Relaxed structures from a DFT study of one NO molecule in hydrogenated amorphous silicon, with 10% H (modelled as H12Si108)

They can include metastable forms, forms that only their symmetry keeps from distorting, and reference structures, such as a clean host or a free molecule. Many lattices were held, and may come from another functional. Learned potentials proposed many of the starting structures, and made any amorphous part.

A cell of the film with one added NO (12 H, 1 N, 1 O and 108 Si atoms, net moment 1 μB), relaxed in r2SCAN+rVV10:
122
Lattice="12.8895 0.1706 -0.2173 0.1676 13.565 -0.2378 -0.2162 -0.2357 13.3633" pbc="T T T"
H 11.992 3.52 -0.233
Si 12.388 2.087 -0.139
Si 4.005 8.968 0.128
Si 11.505 10.66 0.2
Si 4.784 13.235 0.182
Si 6.196 6.154 0.372
H 11.008 7.079 0.536
Si 8.457 5.291 0.555
Si 9.547 7.348 0.633
Si 0.88 11.085 0.692
H 11.269 13.479 1.041
Si 3.168 3.364 1.213
H 1.852 4.071 1.225
Si 7.217 9.923 1.193
Si 8.554 13.321 1.216
Si 6.553 12.132 1.326
Si 5.694 8.177 1.512
Si 7.13 1.821 1.727
N 0.322 6.377 1.69
Si 11.99 0.989 1.85
Si 4.789 4.958 1.805
Si 2.753 10.017 1.837
Si 3.173 13.385 1.9
O 0.174 7.462 2.102
Si 0.947 12.861 2.167
Si 8.191 3.785 2.338
Si 9.087 9.035 2.274
Si 10.88 10.538 2.521
H 10.864 6.514 2.932
Si 3.381 1.86 3.011
H 12.797 4.688 3.244
Si 9.668 12.584 3.163
Si 3.549 6.191 3.305
Si 3.884 11.651 3.271
Si 2.561 8.249 3.431
Si 6.429 4.744 3.519
Si 6.01 12.575 3.536
Si 5.608 1.427 3.597
Si 10.705 1.043 3.762
Si 4.946 8.145 3.772
Si 9.372 2.885 4.136
Si 10.508 6.733 4.365
Si 8.641 8.153 4.394
Si 12.414 10.378 4.392
Si 0.673 12.281 4.465
Si 6.686 6.868 4.628
Si 7.974 12.01 4.72
Si 0.43 4.624 4.864
Si 2.744 4.725 5.033
Si 2.732 2.317 5.225
Si 5.927 3.194 5.2
Si 1.101 8.42 5.262
Si 2.84 12.022 5.296
Si 10.103 4.691 5.385
Si 12.162 0.693 5.47
Si 12.514 6.834 5.528
Si 7.915 2.187 5.834
Si 8.627 10.043 5.853
Si 0.503 2.548 5.982
H 11.251 4.216 6.221
Si 10.941 10.7 6.198
Si 7.575 0.044 6.649
Si 3.37 0.487 6.68
Si 6.763 6.303 6.884
Si 3.329 10.417 6.927
Si 11.374 12.943 6.894
Si 2.767 8.113 7.046
Si 3.26 5.652 7.121
Si 5.308 4.493 7.154
Si 8.821 5.255 7.192
Si 5.455 -0.04 7.689
Si 12.09 7.309 7.832
Si 8.361 3.123 7.887
Si 12.121 9.655 7.917
Si 7.376 10.081 7.908
Si 5.275 11.26 8.054
Si 9.421 13.345 8.055
Si 1.291 10.699 8.205
Si 0.811 2.899 8.301
Si 1.921 0.851 8.644
Si 6.659 7.932 8.589
Si 0.353 12.785 8.563
Si 10.164 6.265 8.762
Si 6.3 3.34 8.956
Si 2.13 4.72 9.051
Si 9.77 1.885 9.214
Si 8.954 11.323 9.276
Si 2.576 7.994 9.446
Si 11.867 2.973 9.6
Si 5.509 1.208 9.683
Si 0.792 6.528 9.673
Si 8.268 6.94 9.937
Si 11.115 10.466 9.893
Si 4.857 7.625 10.095
Si 2.2 10.119 10.237
Si 4.342 11.015 10.218
Si 12.326 12.485 10.449
Si 7.205 4.872 10.492
Si 3.287 1.004 10.608
Si 10.89 4.941 10.59
H 12.546 2.197 10.691
Si 3.342 4.573 11.205
Si 6.964 0.517 11.434
Si 8.981 1.771 11.378
Si 12.283 6.756 11.363
Si 8.085 11.864 11.37
Si 5.32 5.78 11.456
Si 5.1 9.372 11.61
Si 3.415 12.601 11.574
Si 11.042 8.88 11.688
Si 8.959 4.091 11.847
Si 8.839 8.107 11.895
Si 1.317 11.544 11.906
Si 10.815 0.407 11.975
H 2.373 5.335 12.062
Si 7.285 9.815 12.254
Si 3.635 2.549 12.37
H 0.172 6.263 12.817
Si 9.849 12.324 12.896
H 2.841 7.661 13.035
H 0.736 1.552 13.119
Si 5.594 1.392 13.159

A cell of the film with one added NO (12 H, 1 N, 1 O and 108 Si atoms, net moment 1 μB), relaxed in r2SCAN+rVV10:
122
Lattice="12.8895 0.1706 -0.2173 0.1676 13.565 -0.2378 -0.2162 -0.2357 13.3633" pbc="T T T"
Si 12.541 1.929 -0.243
Si 3.988 8.971 0.117
Si 11.494 10.66 0.195
Si 4.769 13.237 0.181
Si 6.18 6.168 0.374
Si 8.442 5.307 0.565
H 11.015 7.12 0.626
Si 9.531 7.372 0.657
Si 0.866 11.09 0.681
H 11.263 13.523 1.016
N 12.034 5.185 1.135
Si 3.151 3.36 1.212
H 1.833 4.075 1.225
Si 7.195 9.932 1.194
Si 8.547 13.329 1.208
Si 6.543 12.143 1.323
O 11.271 4.389 1.529
Si 5.67 8.186 1.513
Si 7.111 1.822 1.724
Si 12.013 1.013 1.817
Si 4.776 4.953 1.8
Si 2.724 10.007 1.827
Si 3.16 13.379 1.903
Si 0.935 12.854 2.171
Si 8.15 3.794 2.338
Si 9.06 9.059 2.288
Si 10.869 10.549 2.518
Si 3.367 1.858 3.015
H 10.977 6.695 2.965
Si 9.672 12.606 3.153
H 12.869 4.746 3.32
Si 3.532 6.17 3.306
Si 3.872 11.638 3.267
Si 2.49 8.208 3.394
Si 6.399 4.748 3.53
Si 6 12.575 3.535
Si 5.595 1.427 3.601
Si 10.715 1.075 3.73
Si 4.893 8.157 3.765
Si 9.353 2.894 4.116
Si 10.515 6.783 4.38
Si 8.613 8.165 4.401
Si 12.404 10.381 4.392
Si 0.664 12.283 4.469
Si 6.648 6.879 4.628
Si 7.976 12.028 4.714
Si 0.449 4.654 4.941
Si 2.761 4.728 5.069
Si 2.727 2.319 5.231
Si 5.919 3.192 5.212
Si 10.094 4.713 5.337
Si 1.081 8.416 5.26
Si 2.835 12.023 5.294
Si 12.152 0.709 5.458
Si 12.499 6.85 5.588
Si 7.919 2.194 5.831
Si 8.613 10.058 5.851
Si 0.504 2.554 5.998
H 11.252 4.225 6.15
Si 10.93 10.701 6.197
Si 7.574 0.055 6.649
Si 3.369 0.486 6.681
Si 6.777 6.308 6.885
Si 3.325 10.417 6.922
Si 11.364 12.949 6.88
Si 2.769 8.113 7.038
Si 3.286 5.659 7.145
Si 5.327 4.496 7.172
Si 8.848 5.271 7.179
Si 5.455 -0.037 7.688
Si 8.376 3.139 7.877
Si 12.092 7.317 7.874
Si 12.113 9.657 7.917
Si 7.37 10.087 7.909
Si 5.27 11.263 8.053
Si 9.42 13.354 8.056
Si 1.288 10.695 8.198
Si 0.822 2.897 8.31
Si 0.349 12.782 8.545
Si 1.923 0.846 8.646
Si 6.67 7.933 8.594
Si 10.175 6.256 8.786
Si 6.321 3.341 8.964
Si 2.131 4.726 9.06
Si 9.772 1.896 9.213
Si 8.947 11.33 9.274
Si 2.58 7.995 9.439
Si 11.875 2.969 9.603
Si 5.516 1.21 9.684
Si 0.798 6.534 9.7
Si 8.273 6.934 9.948
Si 11.101 10.455 9.884
Si 4.86 7.625 10.092
Si 2.199 10.118 10.23
Si 4.34 11.018 10.216
Si 12.314 12.461 10.42
Si 7.217 4.868 10.508
Si 3.291 1.002 10.606
Si 10.918 4.939 10.623
H 12.56 2.153 10.66
Si 3.342 4.576 11.208
Si 6.967 0.522 11.439
Si 8.991 1.776 11.384
Si 12.307 6.766 11.402
Si 8.076 11.863 11.369
Si 5.322 5.78 11.455
Si 5.095 9.373 11.607
Si 3.406 12.599 11.571
Si 11.042 8.88 11.685
Si 10.809 0.374 11.942
Si 8.973 4.095 11.869
Si 8.842 8.11 11.903
Si 1.305 11.542 11.892
H 2.379 5.341 12.07
Si 7.279 9.815 12.255
Si 3.624 2.55 12.367
H 12.201 3.147 12.876
H 0.18 6.329 12.871
Si 9.841 12.317 12.89
H 0.849 1.124 13.042
H 2.837 7.658 13.018
Si 5.58 1.393 13.156

A cell of the film with one added NO (12 H, 1 N, 1 O and 108 Si atoms, net moment 1 μB), relaxed in r2SCAN+rVV10:
122
Lattice="12.8895 0.1706 -0.2173 0.1676 13.565 -0.2378 -0.2162 -0.2357 13.3633" pbc="T T T"
Si 3.992 8.986 0.117
Si 11.5 10.668 0.194
Si 4.777 13.248 0.178
Si 6.18 6.182 0.368
Si 8.436 5.333 0.552
H 11.04 7.163 0.62
Si 9.56 7.378 0.659
Si 0.87 11.103 0.68
H 11.248 13.603 1.006
Si 3.161 3.369 1.209
H 1.844 4.081 1.225
Si 7.202 9.94 1.193
Si 8.558 13.334 1.206
O 11.579 4.747 1.317
Si 6.551 12.151 1.319
Si 5.674 8.199 1.511
Si 7.132 1.833 1.717
N 10.954 3.814 1.674
Si 12.034 1.052 1.822
Si 4.788 4.96 1.797
Si 2.729 10.02 1.829
Si 3.166 13.389 1.9
Si 0.937 12.868 2.168
Si 8.175 3.808 2.332
Si 9.068 9.064 2.283
Si 10.874 10.554 2.516
Si 3.379 1.867 3.01
H 10.972 6.667 2.957
Si 9.68 12.611 3.151
H 12.874 4.776 3.28
Si 3.544 6.177 3.303
Si 3.879 11.65 3.266
Si 2.5 8.216 3.392
Si 6.416 4.762 3.528
Si 6.009 12.586 3.531
Si 5.609 1.438 3.593
Si 10.72 1.08 3.735
Si 4.901 8.165 3.763
Si 9.359 2.897 4.128
Si 10.52 6.782 4.375
Si 8.623 8.172 4.397
Si 12.411 10.388 4.388
Si 0.669 12.293 4.465
Si 6.657 6.89 4.628
Si 7.982 12.034 4.712
Si 0.45 4.663 4.908
Si 2.761 4.735 5.061
Si 2.734 2.328 5.224
Si 5.93 3.201 5.206
Si 10.1 4.717 5.345
Si 1.085 8.422 5.256
Si 2.84 12.032 5.292
Si 12.159 0.717 5.46
Si 12.506 6.852 5.582
Si 7.921 2.196 5.836
Si 8.621 10.064 5.849
Si 0.508 2.567 5.981
H 11.256 4.234 6.165
Si 10.938 10.707 6.195
Si 7.578 0.056 6.649
Si 3.374 0.497 6.678
Si 6.778 6.317 6.884
Si 3.33 10.424 6.92
Si 11.371 12.956 6.88
Si 2.769 8.121 7.037
Si 3.284 5.667 7.139
Si 5.328 4.505 7.166
Si 8.847 5.277 7.18
Si 5.458 -0.03 7.686
Si 8.375 3.145 7.881
Si 12.099 7.321 7.872
Si 12.119 9.662 7.914
Si 7.376 10.095 7.907
Si 5.275 11.27 8.051
Si 9.425 13.358 8.055
Si 1.293 10.703 8.197
Si 0.823 2.908 8.297
Si 0.356 12.791 8.545
Si 1.927 0.859 8.642
Si 6.673 7.942 8.594
Si 10.175 6.266 8.782
Si 6.318 3.351 8.962
Si 2.134 4.733 9.055
Si 9.775 1.901 9.212
Si 8.955 11.334 9.273
Si 2.58 8.002 9.44
Si 11.877 2.977 9.594
Si 5.521 1.217 9.682
Si 0.801 6.537 9.709
Si 8.276 6.944 9.949
Si 11.11 10.459 9.884
Si 4.862 7.637 10.09
Si 2.203 10.126 10.23
Si 4.344 11.026 10.215
Si 12.319 12.47 10.419
Si 7.217 4.878 10.504
Si 3.295 1.013 10.603
Si 10.912 4.943 10.613
H 12.564 2.162 10.65
Si 3.345 4.583 11.203
Si 6.975 0.53 11.435
Si 8.999 1.784 11.385
Si 12.3 6.758 11.41
Si 8.085 11.871 11.368
Si 5.321 5.79 11.451
Si 5.1 9.384 11.606
Si 3.412 12.61 11.569
Si 11.048 8.883 11.687
Si 10.823 0.388 11.947
Si 8.972 4.103 11.865
Si 8.846 8.116 11.906
Si 1.311 11.553 11.891
H 2.379 5.345 12.065
Si 7.286 9.823 12.254
Si 3.634 2.559 12.364
H 12.276 3.158 12.873
H 0.144 6.286 12.893
Si 9.851 12.325 12.886
H 0.878 1.094 13.028
H 2.841 7.672 13.017
Si 12.365 1.699 13.11
Si 5.592 1.403 13.153

A cell of the film with one added NO (12 H, 1 N, 1 O and 108 Si atoms, net moment 1 μB), relaxed in r2SCAN+rVV10:
122
Lattice="13.5731 0.2809 -0.1255 0.2768 13.2642 -0.0296 -0.1275 -0.0315 12.9481" pbc="T T T"
Si 12.755 11.51 0.023
Si 0.345 1.561 0.083
Si 2.942 10.113 0.094
H 12.352 10.085 0.146
H 11.315 1.034 0.181
Si 1.533 3.501 0.351
Si 7.27 3.381 0.464
Si 10.767 2.344 0.63
H 12.478 7.893 0.576
H 11.869 3.337 0.725
Si 8.753 8.689 1.044
Si 6.841 7.273 1.139
Si 0.289 7.314 1.17
Si 9.031 12.723 1.191
Si 3.379 2.323 1.277
Si 7.637 10.77 1.347
Si 7.143 1.167 1.375
H 11.916 5.921 1.845
Si 0.873 5.15 1.878
Si 3.137 5.771 1.888
Si 7.443 5.116 1.978
Si 2.925 11.336 2.137
Si 12.771 12.315 2.226
Si 0.174 0.782 2.373
H 11.409 9.558 2.42
Si 2.577 0.465 2.5
Si 10.338 8.577 2.785
Si 10.398 1.951 2.861
Si 10.525 12.875 2.947
Si 3.951 3.902 2.958
Si 11.171 6.394 3.043
Si 1.093 8.511 3.011
Si 5.689 8.074 3.077
Si 3.348 7.633 3.231
Si 0.918 10.798 3.313
Si 6.525 10.243 3.394
Si 9.296 5.17 3.459
Si 6.507 0.789 3.596
Si 12.56 2.449 3.738
Si 5.997 4.575 3.744
Si 4.437 11.073 3.891
Si 0.272 4.172 4.024
Si 4.301 0.121 4.172
Si 9.161 3.035 4.477
Si 8.683 12.794 4.519
Si 6.862 2.755 4.828
Si 6.36 6.627 4.818
Si 2.524 4.078 4.864
Si 12.572 6.145 4.922
Si 0.588 7.511 5.027
Si 9.571 8.919 4.99
Si 8.652 6.686 5.113
Si 2.684 6.523 5.227
Si 7.931 10.635 5.25
Si 1.189 11.09 5.66
Si 9.586 1.081 5.921
Si 12.022 1.503 5.877
Si 3.456 10.374 5.92
O 11.126 11.778 5.97
Si 4.421 0.677 6.436
Si 13.697 9.454 6.463
Si 11.362 8.994 6.572
N 10.938 12.797 6.619
Si 3.051 2.626 6.676
Si 3.563 8.109 6.697
Si 0.425 13.079 6.767
Si 5.596 7.164 6.914
Si 11.627 6.687 7.034
Si 6.188 2.156 7.06
Si 9.406 5.947 7.175
Si 6.843 10.776 7.41
Si 4.607 11.752 7.466
Si 1.4 1.56 7.83
Si 8.383 1.802 7.79
Si 11.539 2.626 7.919
Si 4.535 3.427 8.274
Si 9.537 3.818 8.251
Si 6.58 8.65 8.384
Si 10.231 9.536 8.544
Si 4.811 5.734 8.613
Si 8.706 7.7 8.578
Si 0.897 8.452 8.778
Si 13.461 12.747 8.842
Si 3.176 7.587 8.943
Si 8.629 11.289 8.868
Si 13.525 3.147 8.998
Si 12.789 7.141 9.1
Si 8.948 0.265 9.445
Si 11.291 0.827 9.528
Si 3.322 11.57 9.464
Si 1.687 0.225 9.687
Si 1.116 10.607 9.727
Si 0.26 4.956 10.115
Si 4.961 8.567 10.239
Si 11.338 8.613 10.404
Si 9.757 4.543 10.501
Si 6.368 5.597 10.451
Si 3.949 2.949 10.574
Si 8.521 6.51 10.551
Si 7.593 1.435 11.011
Si 12.505 2.234 10.977
Si 8.319 10.443 11.042
H 12.346 9.49 11.061
Si 6.166 3.418 11.229
Si 11.975 4.515 11.234
H 1.195 8.196 11.271
Si 4.396 10.533 11.328
Si 2.274 4.508 11.377
H 9.465 11.2 11.646
Si 9.307 8.361 11.722
Si 1.802 0.209 11.979
Si 5.451 7.027 12.025
Si 1.145 11.29 12.003
Si 8.997 2.959 12.101
H 11.627 12.151 12.092
Si 3.917 1.211 12.185
Si 6.45 11.202 12.243
Si 6.055 0.261 12.389
H 11.933 5.104 12.606
Si 3.331 6.238 12.576
Si 1.814 7.982 12.625
H 9.53 12.75 12.789

A cell of the film with one added NO (12 H, 1 N, 1 O and 108 Si atoms, net moment 1 μB), relaxed in r2SCAN+rVV10:
122
Lattice="13.5731 0.2809 -0.1255 0.2768 13.2642 -0.0296 -0.1275 -0.0315 12.9481" pbc="T T T"
Si 12.757 11.523 0.023
Si 0.349 1.569 0.089
Si 2.936 10.128 0.094
H 11.317 1.02 0.155
H 12.359 10.097 0.151
Si 1.527 3.513 0.349
Si 7.273 3.38 0.472
Si 10.775 2.328 0.617
H 12.465 7.917 0.576
H 11.877 3.322 0.714
Si 6.834 7.287 1.145
Si 8.749 8.699 1.052
Si 0.278 7.332 1.162
Si 9.036 12.716 1.211
Si 3.372 2.332 1.273
Si 7.149 1.163 1.391
Si 7.631 10.777 1.358
H 11.893 5.932 1.841
Si 0.859 5.171 1.867
Si 3.115 5.798 1.885
Si 7.426 5.128 1.974
Si 2.924 11.346 2.141
Si 12.781 12.332 2.224
Si 0.176 0.8 2.384
Si 2.584 0.476 2.505
H 11.392 9.578 2.461
Si 10.409 1.953 2.849
Si 10.323 8.585 2.803
Si 3.923 3.923 2.942
Si 11.16 6.405 3.045
Si 1.089 8.528 3.003
Si 10.545 12.877 2.958
Si 5.688 8.09 3.088
Si 3.343 7.654 3.236
Si 0.917 10.811 3.32
Si 6.531 10.26 3.41
Si 9.278 5.194 3.458
Si 6.527 0.777 3.618
Si 5.961 4.588 3.723
Si 12.562 2.471 3.752
Si 4.434 11.076 3.897
Si 0.268 4.186 4.01
Si 4.312 0.122 4.176
Si 9.1 3.05 4.414
Si 8.759 12.823 4.584
Si 6.818 2.772 4.803
Si 6.327 6.622 4.823
Si 2.513 4.093 4.861
Si 12.565 6.148 4.917
Si 0.569 7.521 5.01
Si 9.525 8.893 5.002
Si 8.615 6.67 5.127
Si 2.671 6.542 5.23
Si 7.939 10.657 5.27
Si 1.183 11.106 5.668
N 11.503 11.272 5.754
Si 9.629 1.257 5.858
Si 11.976 1.519 5.869
Si 3.451 10.392 5.929
Si 4.422 0.691 6.436
Si 11.332 8.995 6.55
Si 0.138 9.172 6.598
O 11.086 11.968 6.634
Si 3.038 2.632 6.672
Si 3.546 8.127 6.708
Si 0.377 13.091 6.759
Si 5.577 7.171 6.92
Si 6.19 2.176 7.047
Si 11.627 6.68 7.031
Si 9.405 5.942 7.18
Si 6.838 10.786 7.421
Si 4.606 11.768 7.473
Si 1.378 1.562 7.815
Si 8.398 1.821 7.762
Si 11.562 2.657 7.917
Si 4.527 3.432 8.271
Si 9.545 3.826 8.276
Si 6.577 8.656 8.383
Si 10.226 9.54 8.543
Si 4.803 5.739 8.623
Si 8.705 7.7 8.579
Si 0.894 8.456 8.8
Si 13.44 12.754 8.839
Si 8.624 11.292 8.877
Si 13.538 3.161 9.01
Si 3.175 7.597 8.955
Si 12.782 7.146 9.101
Si 8.943 0.281 9.421
Si 11.286 0.856 9.527
Si 3.315 11.579 9.464
Si 1.675 0.233 9.676
Si 1.107 10.622 9.727
Si 0.266 4.969 10.123
Si 4.964 8.577 10.245
Si 11.331 8.618 10.405
Si 9.762 4.557 10.52
Si 6.368 5.604 10.46
Si 3.951 2.959 10.576
Si 8.52 6.52 10.561
Si 7.598 1.44 11.011
Si 12.513 2.245 10.98
H 12.339 9.497 11.06
Si 8.313 10.457 11.053
Si 6.168 3.422 11.234
Si 11.983 4.524 11.245
H 1.181 8.218 11.266
Si 4.392 10.544 11.329
Si 2.278 4.522 11.381
Si 9.301 8.374 11.728
H 9.46 11.218 11.651
Si 1.801 0.223 11.97
Si 5.449 7.039 12.03
Si 1.142 11.306 12.001
Si 9 2.962 12.107
H 11.624 12.155 12.091
Si 3.918 1.22 12.184
Si 6.444 11.213 12.255
Si 6.059 0.271 12.4
H 11.949 5.103 12.622
Si 3.324 6.259 12.576
Si 1.804 8 12.618
H 9.541 12.737 12.813

A cell of the film with one added NO (12 H, 1 N, 1 O and 108 Si atoms, net moment 1 μB), relaxed in r2SCAN+rVV10:
122
Lattice="13.5731 0.2809 -0.1255 0.2768 13.2642 -0.0296 -0.1275 -0.0315 12.9481" pbc="T T T"
Si 12.766 11.515 0.031
Si 0.354 1.562 0.101
Si 2.947 10.127 0.093
H 11.303 0.999 0.162
H 12.376 10.088 0.17
Si 1.532 3.508 0.35
Si 7.268 3.379 0.477
Si 10.767 2.308 0.628
H 12.473 7.906 0.575
H 11.881 3.285 0.743
Si 8.756 8.703 1.035
Si 6.85 7.281 1.131
Si 0.288 7.33 1.16
Si 9.04 12.714 1.192
Si 3.385 2.325 1.257
Si 7.633 10.778 1.345
Si 7.152 1.159 1.391
H 11.914 5.925 1.832
Si 0.871 5.168 1.865
Si 3.132 5.796 1.861
Si 7.459 5.127 1.973
Si 2.934 11.345 2.139
Si 12.792 12.333 2.227
Si 0.191 0.795 2.399
H 11.411 9.569 2.424
Si 2.604 0.475 2.506
Si 10.337 8.587 2.779
Si 10.417 1.939 2.867
Si 3.962 3.921 2.902
Si 10.541 12.861 2.941
Si 11.18 6.405 3.034
Si 1.101 8.52 3.004
Si 5.708 8.086 3.074
Si 3.363 7.653 3.205
Si 0.927 10.807 3.319
Si 6.538 10.258 3.398
Si 9.308 5.187 3.47
Si 6.549 0.77 3.62
Si 5.989 4.591 3.716
Si 12.573 2.457 3.775
Si 4.441 11.068 3.892
Si 0.29 4.182 4.018
Si 4.335 0.111 4.175
Si 9.114 3.037 4.435
Si 8.791 12.8 4.588
Si 6.827 2.768 4.803
Si 2.561 4.062 4.81
Si 6.359 6.631 4.814
Si 12.573 6.168 4.917
Si 0.606 7.517 5.02
Si 9.568 8.927 4.984
Si 8.649 6.691 5.122
Si 2.71 6.522 5.188
Si 7.944 10.65 5.26
Si 1.193 11.104 5.665
Si 9.628 1.226 5.88
Si 11.97 1.487 5.888
Si 3.457 10.377 5.921
Si 4.44 0.669 6.437
Si 3.044 2.592 6.646
Si 11.362 9.034 6.562
Si 0.137 9.179 6.587
Si 3.557 8.11 6.683
Si 0.365 13.065 6.782
Si 5.595 7.175 6.91
Si 6.19 2.174 7.045
Si 11.621 6.729 7.032
N 0.599 4.488 7.111
Si 9.413 5.964 7.182
O 1.339 5.394 7.36
Si 6.841 10.784 7.412
Si 4.607 11.754 7.468
Si 1.368 1.573 7.821
Si 8.395 1.839 7.769
Si 11.552 2.643 7.933
Si 4.515 3.432 8.251
Si 9.549 3.838 8.272
Si 6.585 8.658 8.382
Si 10.231 9.569 8.538
Si 4.806 5.74 8.607
Si 8.713 7.718 8.58
Si 0.897 8.454 8.787
Si 3.184 7.6 8.937
Si 8.623 11.313 8.864
Si 13.429 12.74 8.858
Si 13.516 3.214 9.006
Si 12.773 7.165 9.119
Si 8.933 0.301 9.429
Si 11.28 0.857 9.547
Si 3.307 11.586 9.46
Si 1.656 0.236 9.684
Si 1.105 10.608 9.732
Si 0.193 4.992 10.226
Si 4.966 8.584 10.23
Si 6.368 5.605 10.444
Si 11.336 8.651 10.4
Si 9.745 4.553 10.525
Si 3.946 2.959 10.56
Si 8.518 6.527 10.554
Si 7.585 1.445 11.018
Si 12.506 2.249 11.003
Si 8.318 10.467 11.039
H 12.331 9.536 11.066
Si 6.161 3.429 11.234
Si 11.937 4.513 11.32
H 1.176 8.228 11.263
Si 4.393 10.547 11.32
Si 2.271 4.519 11.374
H 9.468 11.221 11.637
Si 9.306 8.385 11.714
Si 1.801 0.218 11.975
Si 5.452 7.041 12.014
Si 1.147 11.298 12.002
Si 8.992 2.958 12.116
H 11.627 12.138 12.099
Si 3.916 1.217 12.169
Si 6.445 11.215 12.243
Si 6.053 0.271 12.402
Si 3.324 6.262 12.552
Si 1.805 8.003 12.611
H 11.847 5.073 12.7
H 9.531 12.741 12.789

A cell of the film with one added NO (12 H, 1 N, 1 O and 108 Si atoms, net moment 1 μB), relaxed in r2SCAN+rVV10:
122
Lattice="13.5731 0.2809 -0.1255 0.2768 13.2642 -0.0296 -0.1275 -0.0315 12.9481" pbc="T T T"
Si 12.758 11.512 0.033
Si 0.344 1.549 0.104
Si 2.942 10.113 0.098
H 12.339 10.091 0.141
H 11.302 1.008 0.171
Si 1.526 3.495 0.34
Si 7.268 3.374 0.467
Si 10.762 2.317 0.63
H 11.87 3.303 0.738
H 12.508 7.956 0.698
Si 8.747 8.695 1.031
Si 6.849 7.269 1.127
Si 3.377 2.302 1.238
Si 0.322 7.321 1.24
Si 9.036 12.706 1.192
Si 7.627 10.771 1.344
Si 7.15 1.157 1.388
H 11.891 5.925 1.813
Si 0.874 5.139 1.873
Si 3.136 5.762 1.877
Si 7.46 5.118 1.969
Si 2.922 11.329 2.145
Si 12.791 12.297 2.242
Si 0.184 0.774 2.403
H 11.391 9.576 2.43
Si 2.595 0.461 2.504
Si 10.324 8.584 2.778
Si 10.408 1.931 2.862
Si 3.968 3.876 2.89
Si 10.536 12.851 2.941
Si 11.177 6.406 3.025
Si 5.725 8.073 3.081
Si 1.202 8.469 3.085
Si 3.414 7.567 3.28
Si 0.928 10.77 3.346
Si 6.536 10.251 3.401
Si 9.306 5.184 3.472
Si 6.548 0.773 3.619
Si 5.985 4.579 3.708
Si 12.562 2.443 3.771
Si 4.444 11.08 3.885
Si 0.283 4.168 4.008
Si 4.335 0.12 4.173
Si 9.115 3.033 4.436
Si 8.785 12.798 4.587
Si 6.83 2.768 4.805
Si 2.551 3.99 4.776
Si 6.359 6.616 4.813
Si 12.567 6.15 4.906
Si 9.554 8.92 4.984
Si 8.645 6.68 5.129
Si 0.584 7.516 5.122
Si 2.711 6.44 5.347
Si 7.937 10.649 5.263
Si 1.18 11.118 5.679
Si 9.616 1.223 5.883
Si 11.955 1.483 5.89
Si 3.455 10.439 5.918
Si 4.437 0.678 6.439
Si 13.687 9.496 6.509
Si 3.017 2.584 6.649
Si 11.345 9.017 6.565
Si 3.523 8.205 6.678
Si 0.343 13.061 6.789
N 1.538 5.986 6.914
Si 5.532 7.17 6.883
Si 6.182 2.184 7.045
Si 11.619 6.708 7.024
O 1.072 4.868 7.06
Si 9.411 5.949 7.184
Si 6.828 10.776 7.412
Si 4.611 11.776 7.483
Si 1.354 1.546 7.82
Si 8.386 1.835 7.772
Si 11.56 2.644 7.931
Si 4.493 3.432 8.247
Si 9.551 3.828 8.275
Si 6.55 8.643 8.366
Si 10.204 9.544 8.536
Si 4.775 5.742 8.601
Si 8.683 7.699 8.568
Si 0.885 8.451 8.805
Si 3.172 7.623 8.928
Si 8.61 11.3 8.863
Si 13.41 12.731 8.864
Si 13.53 3.153 9.037
Si 12.772 7.142 9.103
Si 8.924 0.287 9.424
Si 11.266 0.853 9.548
Si 3.302 11.574 9.466
Si 1.649 0.217 9.681
Si 1.094 10.607 9.747
Si 0.226 4.964 10.155
Si 4.956 8.577 10.239
Si 6.347 5.6 10.439
Si 11.322 8.623 10.39
Si 9.749 4.554 10.522
Si 8.5 6.517 10.548
Si 3.938 2.955 10.559
Si 7.584 1.44 11.013
Si 12.499 2.237 11.002
Si 8.312 10.458 11.041
H 12.309 9.52 11.05
Si 6.155 3.42 11.225
Si 11.959 4.516 11.281
H 1.126 8.198 11.314
Si 4.389 10.542 11.326
Si 2.265 4.516 11.371
H 9.465 11.211 11.634
Si 9.293 8.371 11.708
Si 1.791 0.207 11.974
Si 5.439 7.031 12.02
Si 1.144 11.292 12.015
Si 8.994 2.955 12.107
H 11.634 12.173 12.113
Si 3.909 1.201 12.154
Si 6.441 11.21 12.244
Si 6.051 0.266 12.398
Si 3.314 6.25 12.569
Si 1.798 7.992 12.645
H 11.898 5.086 12.66
H 9.528 12.732 12.789
